Relaxed structures from a DFT study of C on O's site next to C on O's site in Al2O3 (R-3c)

They can include metastable forms, forms that only their symmetry keeps from distorting, and reference structures, such as a clean host or a free molecule. Many lattices were held, and may come from another functional. Learned potentials proposed many of the starting structures, and made any amorphous part.

A supercell with the defect (32 Al, 2 C and 46 O atoms, charge -2), relaxed in r2SCAN:
80
Lattice="4.7596 8.2438 0 9.5191 0 0 4.7596 -2.7479 -8.6642" pbc="T T T"
Al 9.513 0.012 -8.419
Al 14.258 0.02 -8.434
Al 11.932 4.117 -8.437
Al 16.888 4.174 -8.31
C 15.07 4.246 -7.925
O 5.684 -1.33 -7.571
O 7.863 -0.078 -7.573
O 12.639 -0.086 -7.572
O 10.274 1.49 -7.572
O 15.015 1.468 -7.589
O 8.152 2.705 -7.561
O 12.783 2.739 -7.581
O 10.284 4.017 -7.562
O 12.574 5.662 -7.59
O 10.447 -1.214 -7.465
O 17.513 5.684 -7.485
Al 14.296 5.562 -6.81
Al 7.125 1.4 -6.739
Al 11.926 1.379 -6.73
Al 9.587 5.523 -6.708
Al 14.294 2.831 -6.407
Al 7.15 -1.341 -6.262
Al 11.926 -1.357 -6.233
Al 9.543 2.742 -6.25
O 6.411 2.657 -5.457
O 4.047 -1.467 -5.385
O 8.781 -1.465 -5.411
O 6.421 0.127 -5.401
O 11.188 0.132 -5.379
O 8.604 1.372 -5.387
O 13.377 1.396 -5.427
O 11.181 2.636 -5.41
O 8.8 4.229 -5.412
O 13.554 4.247 -5.441
O 10.991 5.508 -5.429
O 15.751 5.544 -5.362
Al 4.763 0.013 -4.552
Al 7.126 4.126 -4.593
Al 11.915 4.136 -4.592
Al 9.521 -0.004 -4.55
Al 7.137 1.349 -4.073
Al 11.902 1.375 -4.105
Al 9.51 5.484 -4.091
Al 14.268 5.49 -4.121
O 5.486 1.26 -3.251
O 7.855 2.847 -3.255
O 12.645 2.844 -3.262
O 5.674 4.106 -3.266
O 10.43 4.065 -3.32
O 7.851 5.36 -3.267
O 12.634 5.366 -3.279
O 10.217 6.954 -3.297
O 14.982 6.98 -3.251
O 3.279 0.013 -3.25
O 8.022 -0.021 -3.185
O 10.233 1.252 -3.25
Al 4.782 2.729 -2.396
Al 9.51 2.737 -2.408
Al 7.1 6.858 -2.426
Al 11.783 6.811 -2.271
Al 11.935 4.034 -1.981
Al 4.692 -0.02 -1.874
Al 9.472 -0.017 -1.903
Al 7.142 4.114 -1.933
O 11.186 5.398 -1.225
O 8.461 6.815 -1.18
O 1.612 -0.112 -1.082
O 3.967 1.524 -1.087
O 8.77 1.488 -1.073
O 10.962 2.707 -1.112
O 6.215 2.76 -1.082
O 4.051 3.99 -1.089
O 8.795 4.01 -1.105
O 6.388 5.574 -1.103
O 13.436 6.815 -1.04
C 10.959 7.957 -0.777
Al 9.622 5.555 -0.352
Al 7.087 1.34 -0.199
Al 2.345 1.372 -0.237
Al 4.805 5.451 -0.235

A supercell with the defect (32 Al, 2 C and 46 O atoms, charge -2), relaxed in HSE06:
80
Lattice="4.7596 8.2438 0 9.5191 0 0 4.7596 -2.7479 -8.6642" pbc="T T T"
Al 9.512 0.014 -8.418
Al 14.256 0.021 -8.432
Al 11.934 4.117 -8.436
Al 16.895 4.171 -8.302
C 15.071 4.263 -7.952
O 5.684 -1.328 -7.57
O 7.863 -0.077 -7.571
O 12.639 -0.086 -7.572
O 10.276 1.491 -7.572
O 15.016 1.471 -7.589
O 8.154 2.703 -7.557
O 12.787 2.741 -7.58
O 10.285 4.017 -7.561
O 12.573 5.664 -7.591
O 10.447 -1.211 -7.464
O 17.514 5.684 -7.483
Al 14.297 5.563 -6.816
Al 7.124 1.4 -6.738
Al 11.928 1.379 -6.731
Al 9.59 5.524 -6.708
Al 14.295 2.831 -6.408
Al 7.151 -1.34 -6.261
Al 11.927 -1.356 -6.232
Al 9.545 2.742 -6.247
O 6.411 2.659 -5.46
O 4.048 -1.466 -5.384
O 8.782 -1.465 -5.411
O 6.422 0.128 -5.399
O 11.188 0.132 -5.378
O 8.604 1.371 -5.384
O 13.377 1.395 -5.426
O 11.183 2.637 -5.409
O 8.801 4.229 -5.412
O 13.556 4.248 -5.445
O 10.992 5.509 -5.429
O 15.752 5.543 -5.365
Al 4.763 0.013 -4.551
Al 7.126 4.127 -4.595
Al 11.916 4.137 -4.594
Al 9.522 -0.004 -4.55
Al 7.139 1.347 -4.069
Al 11.902 1.375 -4.104
Al 9.511 5.484 -4.089
Al 14.267 5.489 -4.121
O 7.854 2.847 -3.255
O 12.646 2.844 -3.263
O 5.674 4.106 -3.267
O 10.43 4.065 -3.32
O 7.85 5.36 -3.267
O 12.635 5.366 -3.28
O 10.216 6.954 -3.295
O 14.981 6.98 -3.251
O 3.279 0.014 -3.248
O 8.021 -0.021 -3.18
O 5.487 1.26 -3.25
O 10.232 1.251 -3.25
Al 4.783 2.729 -2.397
Al 9.51 2.736 -2.409
Al 7.099 6.858 -2.428
Al 11.779 6.813 -2.265
Al 11.936 4.033 -1.982
Al 4.689 -0.019 -1.869
Al 9.47 -0.016 -1.9
Al 7.142 4.114 -1.932
O 11.188 5.395 -1.226
O 8.455 6.815 -1.182
O 1.61 -0.112 -1.082
O 3.966 1.526 -1.086
O 8.768 1.488 -1.072
O 10.961 2.707 -1.112
O 6.214 2.758 -1.084
O 4.052 3.99 -1.089
O 8.795 4.01 -1.105
O 6.388 5.573 -1.103
O 13.435 6.816 -1.036
C 10.944 7.944 -0.757
Al 9.624 5.556 -0.357
Al 7.082 1.334 -0.203
Al 2.343 1.373 -0.238
Al 4.808 5.451 -0.235

A supercell with the defect (32 Al, 2 C and 46 O atoms, charge -2), relaxed in PBEsol:
80
Lattice="4.7596 8.2438 0 9.5191 0 0 4.7596 -2.7479 -8.6642" pbc="T T T"
Al 9.514 0.011 -8.418
Al 14.255 0.019 -8.433
Al 11.935 4.119 -8.438
Al 16.89 4.157 -8.304
C 15.063 4.265 -7.949
O 5.683 -1.329 -7.57
O 7.862 -0.081 -7.574
O 12.638 -0.091 -7.572
O 10.278 1.49 -7.572
O 15.015 1.471 -7.592
O 8.156 2.695 -7.559
O 12.79 2.738 -7.59
O 10.284 4.014 -7.563
O 12.571 5.663 -7.588
O 10.446 -1.21 -7.457
O 17.509 5.681 -7.486
Al 14.294 5.564 -6.808
Al 7.124 1.396 -6.741
Al 11.932 1.378 -6.732
Al 9.587 5.521 -6.71
Al 14.303 2.843 -6.417
Al 7.149 -1.342 -6.26
Al 11.927 -1.357 -6.233
Al 9.547 2.74 -6.246
O 6.412 2.657 -5.459
O 4.05 -1.469 -5.385
O 8.78 -1.466 -5.408
O 6.421 0.129 -5.402
O 11.19 0.134 -5.377
O 8.602 1.371 -5.386
O 13.381 1.402 -5.43
O 11.185 2.637 -5.41
O 8.803 4.229 -5.414
O 13.557 4.251 -5.444
O 10.991 5.508 -5.426
O 15.749 5.546 -5.362
Al 4.761 0.017 -4.557
Al 9.521 -0.004 -4.552
Al 7.128 4.127 -4.598
Al 11.918 4.137 -4.593
Al 7.138 1.35 -4.071
Al 11.903 1.378 -4.104
Al 9.514 5.486 -4.087
Al 14.266 5.49 -4.115
O 3.281 0.015 -3.252
O 7.855 2.85 -3.257
O 12.648 2.847 -3.266
O 5.676 4.106 -3.267
O 10.433 4.067 -3.316
O 7.851 5.36 -3.269
O 12.632 5.37 -3.274
O 10.219 6.96 -3.293
O 14.979 6.983 -3.251
O 8.019 -0.021 -3.179
O 5.487 1.258 -3.249
O 10.233 1.251 -3.249
Al 4.783 2.729 -2.397
Al 9.51 2.737 -2.41
Al 7.099 6.859 -2.433
Al 11.782 6.819 -2.26
Al 11.937 4.035 -1.979
Al 4.694 -0.019 -1.875
Al 9.473 -0.014 -1.901
Al 7.142 4.113 -1.932
O 11.197 5.399 -1.206
O 8.459 6.812 -1.186
O 1.614 -0.113 -1.083
O 3.966 1.527 -1.09
O 8.767 1.488 -1.073
O 10.959 2.707 -1.113
O 6.216 2.756 -1.082
O 4.054 3.989 -1.089
O 8.796 4.009 -1.106
O 6.39 5.576 -1.106
O 13.435 6.815 -1.041
C 10.933 7.938 -0.744
Al 9.615 5.553 -0.355
Al 7.081 1.326 -0.204
Al 2.345 1.373 -0.238
Al 4.81 5.45 -0.236

A supercell with the defect (32 Al, 2 C and 46 O atoms, charge -2), relaxed in RPBE:
80
Lattice="4.7596 8.2438 0 9.5191 0 0 4.7596 -2.7479 -8.6642" pbc="T T T"
Al 9.514 0.011 -8.419
Al 14.255 0.019 -8.433
Al 11.935 4.118 -8.438
Al 16.882 4.155 -8.307
C 15.063 4.257 -7.936
O 5.68 -1.33 -7.571
O 7.864 -0.077 -7.575
O 12.64 -0.088 -7.573
O 10.279 1.486 -7.572
O 15.017 1.467 -7.592
O 8.15 2.696 -7.56
O 12.786 2.738 -7.591
O 10.286 4.017 -7.564
O 12.575 5.658 -7.589
O 10.442 -1.212 -7.46
O 17.509 5.676 -7.488
Al 14.295 5.561 -6.809
Al 7.123 1.396 -6.741
Al 11.933 1.378 -6.732
Al 9.587 5.52 -6.711
Al 14.304 2.845 -6.419
Al 7.149 -1.342 -6.26
Al 11.927 -1.357 -6.234
Al 9.546 2.739 -6.247
O 6.409 2.661 -5.46
O 4.047 -1.465 -5.386
O 8.778 -1.463 -5.408
O 6.419 0.125 -5.401
O 11.189 0.13 -5.378
O 8.606 1.37 -5.386
O 13.386 1.404 -5.43
O 11.183 2.641 -5.41
O 8.801 4.225 -5.414
O 13.555 4.247 -5.444
O 10.995 5.509 -5.426
O 15.753 5.544 -5.366
Al 4.761 0.018 -4.556
Al 9.522 -0.004 -4.552
Al 7.128 4.127 -4.599
Al 11.918 4.138 -4.593
Al 7.139 1.349 -4.071
Al 11.903 1.378 -4.104
Al 9.513 5.486 -4.087
Al 14.266 5.49 -4.116
O 3.277 0.015 -3.251
O 7.857 2.846 -3.258
O 12.65 2.844 -3.265
O 5.671 4.106 -3.268
O 10.429 4.069 -3.314
O 7.853 5.364 -3.27
O 12.634 5.375 -3.273
O 10.222 6.956 -3.291
O 14.981 6.979 -3.251
O 8.014 -0.021 -3.178
O 5.491 1.26 -3.247
O 10.235 1.255 -3.25
Al 4.784 2.729 -2.398
Al 9.51 2.738 -2.41
Al 7.1 6.859 -2.433
Al 11.783 6.821 -2.259
Al 11.937 4.036 -1.979
Al 4.696 -0.02 -1.874
Al 9.472 -0.014 -1.901
Al 7.143 4.113 -1.932
O 11.199 5.399 -1.2
O 8.463 6.812 -1.186
O 1.611 -0.11 -1.083
O 3.966 1.522 -1.089
O 8.764 1.484 -1.074
O 10.964 2.707 -1.113
O 6.221 2.754 -1.083
O 4.053 3.992 -1.09
O 8.794 4.014 -1.106
O 6.388 5.572 -1.107
O 13.436 6.816 -1.043
C 10.94 7.944 -0.754
Al 9.617 5.556 -0.352
Al 7.081 1.324 -0.205
Al 2.345 1.373 -0.238
Al 4.808 5.451 -0.236
